Relaxed point defects in CdGa4As4S (I-4)

Each is one defect in a periodic cell, named by the atoms that it adds and removes. Nearby atoms may have rearranged, and its site needn't be the most stable one. Unless it was free, the lattice is the bulk crystal's, which may come from another functional.

As in place of one Cd atom (As21Cd4Ga20S5, charge +3), relaxed in r2SCAN:
50
Lattice="0 9.0318 -5.7179 9.0318 0 -5.7179 -4.5159 -4.5159 -8.5768" pbc="T T T"
Ga 1.847 3.539 -17.176
As 3.56 2.622 -15.758
S 0.05 4.507 -15.773
As 5.528 6.429 -15.733
Ga -0.895 2.718 -14.382
Ga 2.657 0.926 -14.275
As -4.502 4.519 -14.278
Cd 4.514 4.529 -14.264
S 4.519 0.059 -12.863
As 0.876 1.941 -12.923
As 2.74 -3.567 -12.821
As -2.686 3.588 -12.833
As 6.456 3.619 -12.797
As 2.607 5.473 -12.79
Ga -1.787 5.523 -11.452
Ga 3.752 -1.718 -11.398
Cd 0.005 0.003 -11.441
Ga -3.702 1.756 -11.408
Ga 5.415 1.885 -11.415
Ga 1.775 3.652 -11.448
Ga 3.629 7.216 -11.442
Ga 7.267 5.392 -11.345
As 3.537 2.63 -10.111
As 5.463 6.402 -10.084
As -3.579 -2.709 -10.023
As 1.911 -0.996 -9.99
As -1.918 0.946 -9.965
As 7.142 0.97 -9.959
S -0.052 4.535 -10.005
Ga 2.716 0.884 -8.657
Ga 0.925 -2.721 -8.59
Ga 6.302 -0.793 -8.566
Ga -0.895 2.706 -8.559
Cd 4.496 4.501 -8.591
Ga 0.96 6.31 -8.568
Ga -2.742 -0.86 -8.537
Ga 8.032 2.685 -8.519
As -0.932 -1.876 -7.278
As 0.972 1.868 -7.274
S 4.501 0 -7.151
As 2.605 5.417 -7.054
As -0.915 7.211 -7.144
As 6.365 3.579 -7.025
Cd 0.009 0.012 -5.746
Ga 5.391 1.769 -5.741
Ga 1.82 3.541 -5.734
As 3.576 2.572 -4.313
As 1.886 -0.985 -4.242
S 0.02 4.439 -4.224
Ga 2.755 0.79 -2.882

Cd in place of one S atom (As20Cd6Ga20S4, charge +4), relaxed in r2SCAN:
50
Lattice="0 9.0318 -5.7179 9.0318 0 -5.7179 -4.5159 -4.5159 -8.5768" pbc="T T T"
Ga 1.733 3.54 -17.229
As 3.566 2.698 -15.875
S -0.011 4.473 -15.76
Ga 2.405 1.088 -14.603
Ga -1.036 2.73 -14.437
Cd -4.456 4.527 -14.298
Cd 4.579 4.532 -14.337
As 0.798 1.961 -12.94
As 2.608 -3.665 -12.815
As -2.623 3.508 -12.775
As 6.508 3.675 -12.846
As 2.696 5.456 -12.834
Cd 3.006 0.581 -11.895
Ga -3.66 1.742 -11.459
Ga 1.754 3.713 -11.478
Ga -1.778 5.364 -11.488
Ga 7.306 5.505 -11.488
Cd -0.133 -0.005 -11.388
Ga 3.626 7.218 -11.432
Ga 5.695 2.23 -11.156
Ga 3.483 -2.262 -11.112
As -3.517 -2.668 -10.126
As 5.571 -2.55 -10.102
As 3.523 2.56 -10.112
As 5.471 6.34 -10.142
S -0.006 4.521 -10.019
As -1.967 1.025 -9.865
As 7.22 0.972 -9.872
As 1.846 -0.976 -9.846
Ga -2.334 -1.071 -8.864
Ga -0.808 2.721 -8.555
Ga 8.233 2.773 -8.579
Ga 0.885 6.318 -8.623
Ga 0.879 -2.87 -8.534
Ga 6.327 -0.841 -8.53
Ga 2.777 0.857 -8.464
Cd 4.563 4.541 -8.537
As -0.897 7.191 -7.257
As -0.874 -1.928 -7.192
As 0.994 1.896 -7.215
S 4.558 0.003 -7.099
As 6.471 3.52 -7.056
As 2.577 5.404 -7.13
Cd 0.033 0.025 -5.727
Ga 5.411 1.824 -5.66
Ga 1.819 3.601 -5.711
As 3.568 2.608 -4.353
As 1.906 -0.993 -4.253
S 0.022 4.519 -4.314
Ga 2.723 0.84 -2.935

Cd in place of one S atom (As20Cd6Ga20S4, charge -2), relaxed in r2SCAN:
50
Lattice="0 9.0318 -5.7179 9.0318 0 -5.7179 -4.5159 -4.5159 -8.5768" pbc="T T T"
Ga 1.726 3.527 -17.171
As 3.46 2.562 -15.776
S -0.04 4.489 -15.714
Cd 4.617 4.427 -14.359
Cd 4.487 -4.383 -14.319
Ga -1.055 2.8 -14.234
Ga 2.56 0.953 -14.127
Cd 4.541 0.024 -12.877
As 0.765 1.988 -12.919
As 2.466 -3.699 -12.824
As 6.57 3.702 -12.801
As 2.742 5.379 -12.803
As -2.761 3.604 -12.717
Ga 3.532 -1.919 -11.621
Ga 5.514 1.937 -11.574
Ga 7.324 5.544 -11.484
Ga 3.657 7.194 -11.464
Cd 0.012 -0.014 -11.417
Ga 1.815 3.598 -11.436
Ga -1.809 5.444 -11.418
Ga -3.652 1.791 -11.331
As -3.449 -2.557 -10.081
As 5.409 -2.607 -10.124
As 3.609 2.603 -10.114
As 5.467 6.332 -10.114
As 1.913 -1.056 -9.961
S 0.02 4.528 -9.993
As -1.882 0.924 -9.887
As 7.147 1.067 -9.929
Ga 6.306 -0.852 -8.699
Ga 2.731 0.849 -8.679
Ga -0.848 2.711 -8.586
Cd 4.459 4.488 -8.56
Ga 0.892 6.343 -8.586
Ga 1.013 -2.802 -8.544
Ga 8.167 2.736 -8.471
Ga -2.558 -0.968 -8.412
As 1.003 1.872 -7.265
As -0.932 7.264 -7.294
As -0.77 -1.996 -7.19
S 4.508 -0.028 -7.184
As 2.582 5.509 -7.053
As 6.381 3.601 -7.044
Ga 5.375 1.798 -5.765
Cd -0.019 0.029 -5.704
Ga 1.783 3.625 -5.748
As 3.551 2.622 -4.398
As 1.931 -0.977 -4.261
S 0.013 4.542 -4.273
Ga 2.708 0.883 -2.919

Cd in place of one S atom (As20Cd6Ga20S4, charge -4), relaxed in r2SCAN:
50
Lattice="0 9.0318 -5.7179 9.0318 0 -5.7179 -4.5159 -4.5159 -8.5768" pbc="T T T"
Ga 1.766 3.634 -17.312
As 3.469 2.635 -15.918
S -0.037 4.504 -15.759
As 5.418 6.311 -15.673
Cd 4.451 -4.304 -14.266
Ga 2.735 0.944 -14.332
Ga -1.021 2.828 -14.24
Cd 4.636 4.282 -14.247
As 0.879 1.969 -13.087
Cd 4.506 -0.002 -12.934
As 2.702 5.338 -12.814
As 2.511 -3.47 -12.749
As -2.734 3.648 -12.748
As 6.52 3.508 -12.647
Cd 0.129 0.024 -11.532
Ga 1.787 3.534 -11.458
Ga 7.312 5.458 -11.507
Ga 3.653 7.164 -11.518
Ga 3.648 -1.694 -11.386
Ga 5.435 1.669 -11.39
Ga -3.607 1.83 -11.368
Ga -1.858 5.475 -11.389
As 5.477 6.366 -10.157
As -3.391 -2.59 -10.117
As 3.529 2.605 -10.057
As -1.768 0.96 -10.017
S -0.004 4.531 -9.982
As 1.839 -1.05 -9.855
As 7.181 0.983 -9.814
Ga 6.34 -0.931 -8.61
Ga -2.664 -0.845 -8.562
Ga 2.659 0.867 -8.616
Ga -0.899 2.706 -8.561
Cd 4.411 4.538 -8.623
Ga 0.892 6.342 -8.584
Ga 0.928 -2.79 -8.47
Ga 8.196 2.686 -8.436
As -0.91 -1.963 -7.218
S 4.51 -0.017 -7.174
As 0.947 1.889 -7.202
As 6.342 3.624 -7.172
As -0.888 7.243 -7.204
As 2.58 5.529 -7.042
Ga 5.422 1.864 -5.785
Cd -0.067 -0.015 -5.706
Ga 1.773 3.643 -5.732
As 3.565 2.628 -4.424
As 1.934 -1.008 -4.309
S 0.026 4.526 -4.258
Ga 2.721 0.855 -2.978

Cd in place of one S atom (As20Cd6Ga20S4, charge +3, atomic moments summing to 0.5 μB), relaxed in r2SCAN:
50
Lattice="0 9.0318 -5.7179 9.0318 0 -5.7179 -4.5159 -4.5159 -8.5768" pbc="T T T"
Ga 1.738 3.561 -17.2
As 3.558 2.662 -15.867
S -0.012 4.488 -15.733
Ga 2.473 1.012 -14.553
Ga -0.99 2.727 -14.37
Cd 4.535 4.5 -14.322
As 0.85 1.936 -12.953
As 2.591 -3.648 -12.813
As -2.64 3.527 -12.779
As 6.481 3.671 -12.827
As 2.674 5.451 -12.807
Cd 3.391 0.543 -12.03
Ga -3.655 1.757 -11.458
Ga 1.745 3.677 -11.476
Ga -1.804 5.374 -11.468
Ga 7.288 5.506 -11.478
Cd -0.049 0.007 -11.416
Ga 3.621 7.216 -11.426
Ga 3.501 -2.146 -11.205
Ga 5.652 2.205 -11.152
As -3.527 -2.659 -10.124
As 5.527 -2.586 -10.079
As 3.489 2.571 -10.081
As 5.466 6.365 -10.123
S -0.019 4.517 -10.01
As 1.844 -0.981 -9.862
As -1.932 1.017 -9.906
As 7.205 0.965 -9.877
Ga -2.346 -1.053 -8.861
Cd -4.481 -4.496 -8.578
Ga 8.208 2.766 -8.569
Cd 4.52 4.543 -8.56
Ga 0.884 6.319 -8.606
Ga 0.892 -2.821 -8.528
Ga 6.311 -0.859 -8.547
Ga 2.743 0.841 -8.493
Ga -0.838 2.718 -8.547
As -0.912 7.191 -7.257
As -0.894 -1.927 -7.184
As 0.982 1.9 -7.216
S 4.532 -0.007 -7.109
As 6.417 3.51 -7.092
As 2.58 5.437 -7.102
Cd 0.026 0.024 -5.727
Ga 5.396 1.811 -5.677
Ga 1.817 3.608 -5.717
As 3.565 2.616 -4.354
S 0.011 4.517 -4.312
As 1.901 -0.984 -4.24
Ga 2.729 0.851 -2.922

Cd in place of one S atom (As20Cd6Ga20S4, charge -1, atomic moments summing to 0.6 μB), relaxed in r2SCAN:
50
Lattice="0 9.0318 -5.7179 9.0318 0 -5.7179 -4.5159 -4.5159 -8.5768" pbc="T T T"
Ga 1.732 3.513 -17.144
As 3.489 2.545 -15.755
S -0.035 4.483 -15.695
Cd 4.57 4.475 -14.358
Cd 4.505 -4.38 -14.316
Ga -1.022 2.753 -14.252
Ga 2.516 0.857 -14.235
As 0.813 1.954 -12.936
As 2.492 -3.707 -12.801
Cd 4.533 0.017 -12.824
As 6.542 3.715 -12.825
As 2.705 5.406 -12.783
As -2.731 3.589 -12.748
Ga 3.412 -1.892 -11.542
Ga 5.643 1.91 -11.531
Ga 1.827 3.585 -11.452
Ga 7.312 5.537 -11.475
Cd 0.021 -0.021 -11.441
Ga -3.656 1.8 -11.365
Ga -1.842 5.445 -11.44
Ga 3.648 7.206 -11.436
As 5.383 -2.57 -10.152
As 3.624 2.521 -10.172
As 5.463 6.334 -10.101
As -3.449 -2.511 -10.039
S 0.022 4.551 -10.022
As 1.841 -1.052 -9.894
As -1.844 1.002 -9.941
As 7.214 1.04 -9.893
Ga 6.309 -0.866 -8.678
Ga 2.721 0.848 -8.658
Ga -0.836 2.769 -8.596
Cd 4.432 4.449 -8.62
Ga 0.89 6.346 -8.583
Ga 0.949 -2.81 -8.509
Ga -2.49 -0.844 -8.507
Ga 8.193 2.751 -8.472
As 0.994 1.894 -7.27
As -0.93 7.257 -7.276
As -0.825 -1.951 -7.174
S 4.5 -0.039 -7.178
As 6.339 3.529 -7.089
As 2.589 5.483 -7.077
Cd 0.032 0.031 -5.705
Ga 5.369 1.75 -5.74
Ga 1.793 3.622 -5.747
As 3.553 2.615 -4.389
S 0.012 4.541 -4.28
As 1.94 -0.957 -4.22
Ga 2.718 0.905 -2.881

Cd in place of one S atom (As20Cd6Ga20S4, charge -3, atomic moments summing to 0.6 μB), relaxed in r2SCAN:
50
Lattice="0 9.0318 -5.7179 9.0318 0 -5.7179 -4.5159 -4.5159 -8.5768" pbc="T T T"
Ga 1.774 3.633 -17.289
As 3.474 2.618 -15.898
S -0.033 4.518 -15.745
As 5.405 6.304 -15.678
Ga 2.705 0.852 -14.41
Cd 4.463 -4.306 -14.28
Ga -0.996 2.791 -14.275
Cd 4.572 4.311 -14.233
As 0.908 1.941 -13.113
Cd 4.47 0.009 -12.898
As -2.706 3.642 -12.79
As 2.659 5.373 -12.789
As 2.536 -3.474 -12.74
As 6.499 3.525 -12.677
Cd 0.141 0.018 -11.548
Ga 1.793 3.519 -11.485
Ga 7.303 5.443 -11.472
Ga 3.638 7.185 -11.481
Ga 5.592 1.645 -11.367
Ga -3.616 1.86 -11.398
Ga -1.879 5.465 -11.403
Ga 3.593 -1.687 -11.326
As -3.413 -2.506 -10.063
As -1.75 1.025 -10.059
As 3.554 2.512 -10.141
As 5.468 6.373 -10.141
S 0.008 4.54 -10.007
As 1.796 -1.048 -9.821
As 7.256 0.931 -9.783
Cd 4.377 4.483 -8.7
Ga 6.334 -0.962 -8.586
Ga -2.606 -0.71 -8.584
Ga 2.664 0.861 -8.609
Ga -0.889 2.751 -8.575
Ga 0.885 6.338 -8.577
Ga 0.875 -2.789 -8.458
Ga 8.193 2.711 -8.443
As -0.952 -1.929 -7.2
S 4.507 -0.027 -7.161
As 0.947 1.904 -7.22
As 6.288 3.573 -7.215
As -0.896 7.216 -7.181
As 2.591 5.497 -7.075
Ga 5.417 1.834 -5.764
Cd 0.001 -0.022 -5.715
Ga 1.78 3.639 -5.736
As 3.562 2.628 -4.412
S 0.029 4.525 -4.258
As 1.944 -0.979 -4.244
Ga 2.713 0.904 -2.919

Cd in place of one As atom (As19Cd6Ga20S5, charge +1), relaxed in r2SCAN:
50
Lattice="0 9.0318 -5.7179 9.0318 0 -5.7179 -4.5159 -4.5159 -8.5768" pbc="T T T"
Ga 1.807 3.512 -17.176
As 3.562 2.488 -15.789
S 0.019 4.473 -15.715
As 5.526 6.37 -15.714
Cd 4.299 4.503 -14.392
Ga 2.689 0.79 -14.28
Ga -0.866 2.705 -14.275
As 0.972 1.882 -12.927
S 4.428 -0.217 -12.841
As -2.588 3.555 -12.775
As 2.606 -3.631 -12.722
Cd 6.469 3.385 -12.702
As 2.634 5.46 -12.697
Ga 7.458 5.53 -11.608
Ga 5.112 1.65 -11.521
Ga -3.575 1.812 -11.411
Ga 1.84 3.57 -11.422
Ga -1.797 5.404 -11.443
Ga 3.711 7.237 -11.398
Ga 3.598 -1.921 -11.316
Cd 0.041 0.03 -11.349
As 5.575 6.311 -10.178
As -3.538 -2.554 -10.121
As 7.025 1.013 -9.998
As 3.481 2.521 -9.987
S 0.081 4.61 -10.025
As 1.891 -1.011 -9.84
As -1.885 1.05 -9.809
Ga -0.559 2.777 -8.729
Ga -2.702 -0.898 -8.555
Ga 6.35 -0.833 -8.595
Ga 8.121 2.713 -8.601
Cd 4.551 4.477 -8.635
Cd -4.447 -4.384 -8.515
Ga 0.899 -2.789 -8.523
Ga 2.687 0.831 -8.478
Ga 0.999 6.413 -8.548
As -0.829 7.329 -7.276
As -0.943 -1.924 -7.209
S 4.541 0.001 -7.094
As 0.952 1.9 -7.097
As 6.397 3.501 -7.072
As 2.683 5.467 -7.086
Ga 1.857 3.667 -5.694
Cd -0.055 -0.034 -5.64
Ga 5.432 1.794 -5.646
As 3.6 2.663 -4.315
S 0.059 4.56 -4.291
As 1.975 -0.912 -4.236
Ga 2.75 0.927 -2.859

Cd in place of one As atom (As19Cd6Ga20S5, charge +3), relaxed in r2SCAN:
50
Lattice="0 9.0318 -5.7179 9.0318 0 -5.7179 -4.5159 -4.5159 -8.5768" pbc="T T T"
Ga 1.787 3.61 -17.106
As 3.568 2.534 -15.792
As 5.523 6.413 -15.808
S -0.01 4.517 -15.717
Cd 4.308 4.595 -14.473
Cd 4.505 -4.465 -14.304
Ga 2.685 0.867 -14.282
Ga -0.895 2.74 -14.3
As 0.933 1.896 -12.959
S 4.486 -0.086 -12.855
As 2.595 -3.613 -12.761
As -2.633 3.571 -12.828
As 2.647 5.496 -12.752
Cd 6.483 3.482 -12.723
Ga -3.609 1.842 -11.458
Ga 1.806 3.611 -11.525
Ga -1.804 5.404 -11.499
Ga 3.595 -1.889 -11.386
Cd 0.029 -0.011 -11.446
Ga 3.656 7.281 -11.427
Ga 7.394 5.792 -11.292
Ga 5.16 1.443 -11.189
As -3.581 -2.601 -10.126
S 0.038 4.556 -10.08
As 5.445 6.405 -10.053
As 7.169 0.973 -9.971
As 3.482 2.643 -10.038
As 1.89 -0.98 -9.918
As -1.939 0.939 -9.942
Ga -0.578 2.601 -8.916
Ga 0.906 -2.742 -8.572
Ga -2.713 -0.943 -8.582
Ga 6.276 -0.859 -8.606
Ga 2.708 0.849 -8.57
Ga 8.102 2.758 -8.558
Ga 0.985 6.32 -8.615
Cd 4.555 4.485 -8.535
As -0.907 7.184 -7.352
As -0.942 -1.926 -7.252
As 0.95 1.923 -7.205
S 4.531 0.02 -7.132
As 2.645 5.49 -7.088
As 6.409 3.53 -7.026
Cd 0.011 -0.046 -5.766
Ga 1.825 3.675 -5.751
Ga 5.401 1.8 -5.652
As 3.53 2.631 -4.363
S -0.013 4.55 -4.319
As 1.919 -0.93 -4.239
Ga 2.714 0.908 -2.874

Cd in place of one As atom (As19Cd6Ga20S5, charge -1), relaxed in r2SCAN:
50
Lattice="0 9.0318 -5.7179 9.0318 0 -5.7179 -4.5159 -4.5159 -8.5768" pbc="T T T"
Ga 1.798 3.616 -17.078
As 3.611 2.482 -15.82
As 5.58 6.393 -15.755
S 0.011 4.524 -15.653
Cd 4.463 4.459 -14.438
Ga 2.736 0.807 -14.293
Ga -0.868 2.692 -14.252
S 4.487 -0.17 -12.867
As 1.011 1.883 -12.944
As 2.639 -3.601 -12.71
As -2.574 3.542 -12.744
As 2.744 5.435 -12.745
Cd 6.502 3.484 -12.646
Cd 0.098 -0.082 -11.483
Ga 5.16 1.756 -11.486
Ga -1.721 5.417 -11.46
Ga 3.669 -1.864 -11.356
Ga -3.511 1.722 -11.406
Ga 1.868 3.594 -11.432
Ga 7.258 5.483 -11.386
Ga 3.671 7.241 -11.357
As -3.533 -2.602 -10.093
S 0.128 4.6 -10.098
As -1.764 0.902 -9.978
As 7.021 1.002 -9.957
As 3.473 2.525 -9.969
As 5.498 6.463 -9.99
As 1.934 -1 -9.874
Ga -0.955 2.888 -8.763
Ga -2.646 -0.892 -8.622
Ga 6.38 -0.856 -8.552
Ga 8.144 2.697 -8.584
Cd 4.531 4.481 -8.605
Cd -4.448 -4.46 -8.518
Ga 0.962 -2.751 -8.5
Ga 2.606 0.871 -8.463
Ga 0.918 6.376 -8.525
As -0.903 -1.891 -7.22
As 0.806 1.956 -7.235
As -0.899 7.22 -7.172
S 4.526 -0.027 -7.107
As 6.413 3.498 -7.065
As 2.642 5.464 -7.065
Ga 1.781 3.604 -5.753
Cd -0.058 0.053 -5.672
Ga 5.445 1.741 -5.679
As 3.575 2.588 -4.413
As 1.89 -0.929 -4.219
S 0.058 4.532 -4.246
Ga 2.732 0.91 -2.879

Cd in place of one As atom (As19Cd6Ga20S5, charge -3), loosely relaxed in r2SCAN:
50
Lattice="0 9.0318 -5.7179 9.0318 0 -5.7179 -4.5159 -4.5159 -8.5768" pbc="T T T"
Ga 1.73 3.603 -17.184
As 3.546 2.615 -15.873
S -0.042 4.539 -15.681
Ga 2.716 0.905 -14.376
Cd 4.477 4.53 -14.385
Ga -0.904 2.71 -14.264
As 0.98 1.904 -12.976
S 4.416 -0.077 -12.947
As 2.61 5.482 -12.856
Cd 6.34 3.563 -12.844
As 2.62 -3.574 -12.75
As -2.602 3.555 -12.742
Cd 0.06 -0.039 -11.485
Ga 5.322 1.78 -11.532
Ga 1.869 3.63 -11.484
Ga 3.649 -1.805 -11.415
Ga -3.548 1.754 -11.367
Ga 7.234 5.337 -11.416
Ga -1.78 5.436 -11.436
Ga 3.618 7.2 -11.426
As -3.543 -2.602 -10.093
As 5.496 -2.593 -10.073
As 3.509 2.519 -10.075
S 0.111 4.586 -10.105
As 5.459 6.429 -10.091
As 1.913 -0.98 -9.909
As -1.781 0.945 -9.948
As 7.033 0.951 -9.894
Cd 4.505 4.465 -8.666
Cd -4.483 -4.485 -8.552
Ga -2.74 -0.837 -8.624
Ga 8.148 2.687 -8.589
Ga -0.892 2.871 -8.628
Ga 0.832 -2.674 -8.525
Ga 6.425 -0.925 -8.525
Ga 2.707 0.868 -8.498
Ga 0.913 6.341 -8.535
As -1.024 -1.847 -7.221
As 0.928 1.907 -7.247
S 4.575 -0.058 -7.112
As 6.404 3.541 -7.107
As 2.651 5.449 -7.07
As -0.893 7.116 -7.137
Cd -0.08 0.076 -5.688
Ga 5.452 1.767 -5.722
Ga 1.792 3.59 -5.739
As 3.591 2.585 -4.408
As 1.87 -0.945 -4.232
S 0.094 4.512 -4.204
Ga 2.714 0.901 -2.893

Cd in place of one As atom (As19Cd6Ga20S5, charge +2, atomic moments summing to 0.5 μB), relaxed in r2SCAN:
50
Lattice="0 9.0318 -5.7179 9.0318 0 -5.7179 -4.5159 -4.5159 -8.5768" pbc="T T T"
Ga 1.817 3.561 -17.127
As 3.577 2.506 -15.765
As 5.539 6.393 -15.753
S 0.018 4.489 -15.705
Cd 4.319 4.557 -14.426
Ga 2.697 0.816 -14.261
Ga -0.869 2.713 -14.278
Cd 4.554 -4.421 -14.25
As 0.962 1.885 -12.929
S 4.467 -0.166 -12.834
As -2.598 3.561 -12.793
As 2.607 -3.62 -12.731
Cd 6.493 3.406 -12.688
As 2.655 5.471 -12.711
Ga 1.845 3.581 -11.46
Ga -1.789 5.4 -11.461
Ga 7.396 5.627 -11.461
Cd 0.04 0.007 -11.386
Ga 5.179 1.559 -11.357
Ga -3.594 1.831 -11.432
Ga 3.693 7.252 -11.393
Ga 3.606 -1.911 -11.337
As -3.555 -2.581 -10.117
As 5.521 6.358 -10.096
As 7.109 0.984 -9.965
As 3.498 2.571 -9.996
S 0.073 4.576 -10.043
As 1.895 -1.002 -9.871
As -1.917 0.989 -9.868
Ga -0.546 2.665 -8.836
Ga -2.701 -0.933 -8.557
Ga 6.325 -0.853 -8.582
Ga 8.118 2.74 -8.57
Cd 4.554 4.482 -8.573
Ga 0.99 6.373 -8.57
Ga 0.916 -2.772 -8.536
Ga 2.705 0.828 -8.515
As -0.856 7.267 -7.291
As -0.931 -1.929 -7.22
S 4.543 0.005 -7.1
As 0.958 1.908 -7.139
As 2.664 5.476 -7.078
As 6.407 3.515 -7.041
Cd -0.016 -0.046 -5.691
Ga 1.846 3.67 -5.707
Ga 5.424 1.797 -5.64
As 3.572 2.643 -4.327
S 0.024 4.554 -4.296
As 1.954 -0.923 -4.229
Ga 2.739 0.912 -2.855

Cd in place of one As atom (As19Cd6Ga20S5, charge -2, atomic moments summing to 0.5 μB), relaxed in r2SCAN:
50
Lattice="0 9.0318 -5.7179 9.0318 0 -5.7179 -4.5159 -4.5159 -8.5768" pbc="T T T"
Ga 1.777 3.605 -17.112
As 3.591 2.55 -15.826
As 5.55 6.408 -15.762
S 0 4.526 -15.656
Cd 4.545 4.461 -14.371
Ga 2.736 0.85 -14.322
Ga -0.877 2.695 -14.251
S 4.458 -0.135 -12.883
As 1.003 1.888 -12.95
As 2.703 5.445 -12.798
As 2.638 -3.595 -12.717
As -2.578 3.547 -12.736
Cd 6.455 3.508 -12.69
Cd 0.086 -0.069 -11.476
Ga 5.231 1.756 -11.492
Ga 1.878 3.608 -11.45
Ga 3.666 -1.851 -11.363
Ga -3.531 1.737 -11.384
Ga -1.739 5.429 -11.443
Ga 7.257 5.432 -11.391
Ga 3.652 7.215 -11.382
As -3.529 -2.6 -10.092
S 0.126 4.591 -10.094
As -1.772 0.919 -9.962
As 3.488 2.51 -10.004
As 5.486 6.445 -10.022
As 1.931 -0.992 -9.881
As 7.027 0.97 -9.913
Ga -0.939 2.883 -8.706
Ga -2.682 -0.869 -8.614
Ga 8.145 2.689 -8.579
Cd 4.528 4.463 -8.627
Cd -4.45 -4.462 -8.523
Ga 0.92 -2.721 -8.501
Ga 6.418 -0.899 -8.529
Ga 2.654 0.861 -8.453
Ga 0.927 6.358 -8.523
As -0.947 -1.873 -7.218
As 0.854 1.932 -7.238
S 4.567 -0.052 -7.096
As 6.414 3.513 -7.07
As 2.655 5.45 -7.061
As -0.876 7.176 -7.141
Cd -0.07 0.063 -5.672
Ga 5.455 1.745 -5.685
Ga 1.783 3.592 -5.743
As 3.585 2.583 -4.406
As 1.886 -0.937 -4.221
S 0.079 4.522 -4.216
Ga 2.733 0.901 -2.879

Cd in place of one Ga atom (As20Cd6Ga19S5, charge -1), relaxed in r2SCAN:
50
Lattice="0 9.0318 -5.7179 9.0318 0 -5.7179 -4.5159 -4.5159 -8.5768" pbc="T T T"
Ga 1.8 3.599 -17.19
As 5.453 6.352 -15.915
As 3.556 2.587 -15.822
S 0.009 4.502 -15.725
Cd 4.481 4.542 -14.36
Ga 2.723 0.875 -14.318
Ga -0.873 2.686 -14.298
Cd -4.498 4.497 -14.277
As 0.977 1.897 -12.954
S 4.521 -0.001 -12.876
As 2.582 -3.583 -12.822
As -2.582 3.523 -12.803
As 6.375 3.619 -12.821
As 2.615 5.478 -12.787
Ga 3.619 -1.841 -11.463
Ga 5.446 1.841 -11.454
Ga 1.807 3.625 -11.456
Ga -1.803 5.387 -11.487
Cd 0.014 0.026 -11.411
Ga -3.601 1.799 -11.423
Ga 7.271 5.403 -11.432
Ga 3.577 7.248 -11.391
As -3.562 -2.624 -10.072
As 3.568 2.598 -10.115
As 5.466 6.408 -10.112
As 7.165 1.044 -9.984
S 0.01 4.519 -10.008
As 1.918 -0.967 -9.935
As -1.893 0.969 -9.907
Ga 0.895 -2.71 -8.567
Ga -2.711 -0.896 -8.592
Ga 2.684 0.92 -8.597
Ga 8.154 2.717 -8.581
Ga -0.921 2.761 -8.555
Cd 4.572 4.477 -8.613
Cd 6.259 -0.878 -8.519
Ga 0.93 6.285 -8.498
As -0.947 -1.901 -7.232
As 0.932 1.926 -7.248
As -0.867 7.063 -7.153
As 6.425 3.524 -7.054
As 2.692 5.418 -7.081
S 4.334 0.074 -7.032
Cd 0.005 0.024 -5.725
Ga 5.351 1.803 -5.686
Ga 1.812 3.612 -5.731
As 3.545 2.64 -4.323
S 0.033 4.515 -4.266
As 1.862 -0.975 -4.17
Ga 2.706 0.889 -2.864

Ga in place of one S atom (As20Cd5Ga21S4, charge +1), relaxed in r2SCAN:
50
Lattice="0 9.0318 -5.7179 9.0318 0 -5.7179 -4.5159 -4.5159 -8.5768" pbc="T T T"
Ga 1.738 3.539 -17.145
As 3.555 2.6 -15.772
S -0.019 4.487 -15.683
Ga 2.511 0.903 -14.389
Cd 4.514 -4.438 -14.309
Ga -0.961 2.712 -14.29
Cd 4.516 4.547 -14.313
As 0.884 1.911 -12.923
As 2.551 -3.674 -12.778
As -2.666 3.569 -12.788
As 6.495 3.691 -12.839
As 2.64 5.456 -12.754
Ga 4.503 -0.018 -12.714
Ga 3.406 -1.843 -11.483
Ga 5.631 1.876 -11.528
Ga -1.847 5.432 -11.451
Ga 7.294 5.513 -11.472
Cd 0.031 -0.036 -11.429
Ga -3.641 1.802 -11.431
Ga 1.821 3.604 -11.446
Ga 3.643 7.23 -11.409
As 5.392 -2.553 -10.155
As 3.619 2.476 -10.19
As 5.469 6.344 -10.088
As -3.513 -2.532 -10.042
As -1.858 1.037 -9.953
S 0.014 4.549 -10.032
As 1.826 -1.035 -9.851
As 7.211 1.009 -9.916
Ga 6.316 -0.873 -8.654
Ga -2.518 -0.829 -8.628
Ga 2.724 0.847 -8.617
Ga -0.834 2.79 -8.595
Cd 4.466 4.436 -8.634
Ga 0.903 6.335 -8.581
Ga 0.882 -2.786 -8.508
Ga 8.186 2.765 -8.543
As 0.984 1.903 -7.266
As -0.928 7.217 -7.273
As -0.915 -1.9 -7.178
S 4.509 -0.034 -7.151
As 6.375 3.488 -7.07
As 2.612 5.446 -7.09
Cd 0.056 0.026 -5.713
Ga 5.371 1.724 -5.698
Ga 1.806 3.608 -5.742
As 3.555 2.613 -4.361
S 0.013 4.541 -4.298
As 1.929 -0.945 -4.195
Ga 2.73 0.904 -2.857

Ga in place of one S atom (As20Cd5Ga21S4, charge +3), relaxed in r2SCAN:
50
Lattice="0 9.0318 -5.7179 9.0318 0 -5.7179 -4.5159 -4.5159 -8.5768" pbc="T T T"
Ga 1.752 3.563 -17.201
As 3.569 2.653 -15.853
S -0.01 4.476 -15.722
Ga 2.444 1.013 -14.559
Ga -1.012 2.714 -14.361
Cd 4.543 4.53 -14.347
As 0.865 1.946 -12.947
As 2.589 -3.631 -12.806
As -2.645 3.53 -12.782
As 6.477 3.669 -12.84
As 2.687 5.468 -12.814
Ga 3.227 0.538 -11.998
Ga -3.645 1.757 -11.458
Ga 1.744 3.705 -11.491
Ga -1.796 5.372 -11.479
Ga 7.28 5.502 -11.472
Cd -0.013 0 -11.421
Ga 3.628 7.221 -11.411
Ga 3.512 -2.116 -11.208
Ga 5.677 2.231 -11.133
As 3.466 2.491 -10.154
As -3.523 -2.664 -10.115
As 5.545 -2.568 -10.099
As 5.464 6.359 -10.111
S -0.012 4.527 -10.016
As -1.909 1.012 -9.919
As 7.213 0.962 -9.868
As 1.866 -0.993 -9.845
Ga -2.339 -1.052 -8.867
Cd -4.493 -4.492 -8.56
Ga -0.83 2.721 -8.557
Ga 8.221 2.768 -8.561
Cd 4.507 4.495 -8.588
Ga 0.888 6.328 -8.597
Ga 0.874 -2.831 -8.518
Ga 6.316 -0.861 -8.54
Ga 2.744 0.829 -8.479
As -0.899 -1.917 -7.184
As 0.987 1.91 -7.219
As -0.912 7.19 -7.248
S 4.537 -0.007 -7.101
As 6.411 3.497 -7.098
As 2.587 5.427 -7.113
Cd 0.035 0.033 -5.73
Ga 5.393 1.809 -5.674
Ga 1.819 3.616 -5.714
As 3.567 2.618 -4.35
S 0.01 4.519 -4.31
As 1.9 -0.976 -4.237
Ga 2.738 0.851 -2.915
